Relaxed crystal structures

LiCa2Nb3O10 (P21/c), relaxed in r2SCAN:
{"group": "P2_1/c", "cell": {"a": 5.458, "b": 5.458, "c": 27.231, "beta": 90.35}, "sites": [["Li", "4e", 0.2696, 0.2563, 0.7585], ["Ca", "4e", 0.0094, 0.0119, 0.4217], ["Ca", "4e", 0.4896, 0.0076, 0.9167], ["Nb", "2a", 0, 0, 0], ["Nb", "2d", 0.5, 0, 0.5], ["Nb", "4e", 0.004, 0.0123, 0.1562], ["Nb", "4e", 0.4918, -0.0002, 0.6556], ["O", "4e", 0.0455, 0.0483, 0.2197], ["O", "4e", 0.0631, 0.0467, 0.9308], ["O", "4e", 0.1836, 0.6835, 0], ["O", "4e", 0.2496, 0.2451, 0.6297], ["O", "4e", 0.2401, 0.7475, 0.6372], ["O", "4e", 0.2634, 0.2319, 0.8428], ["O", "4e", 0.2479, 0.7355, 0.8627], ["O", "4e", 0.3089, 0.1919, 0.0164], ["O", "4e", 0.4514, 0.0652, 0.4307], ["O", "4e", 0.4642, 0.032, 0.7198]]}

CaEuTbNbO6 (P-1), relaxed in r2SCAN:
{"group": "P-1", "cell": {"a": 5.67, "b": 5.874, "c": 8.146, "alpha": 90.15, "beta": 90.23, "gamma": 90.23}, "sites": [["Ca", "2i", 0.0152, 0.551, 0.7524], ["Eu", "2i", 0.4869, 0.0556, 0.7484], ["Tb", "1a", 0, 0, 0], ["Tb", "1h", 0.5, 0.5, 0.5], ["Nb", "1b", 0, 0, 0.5], ["Nb", "1e", 0.5, 0.5, 0], ["O", "2i", 0.0989, 0.053, 0.2668], ["O", "2i", 0.1788, 0.2848, 0.5651], ["O", "2i", 0.2147, 0.314, 0.9409], ["O", "2i", 0.2879, 0.8156, 0.5454], ["O", "2i", 0.3171, 0.7817, 0.9425], ["O", "2i", 0.3862, 0.5307, 0.2333]]}
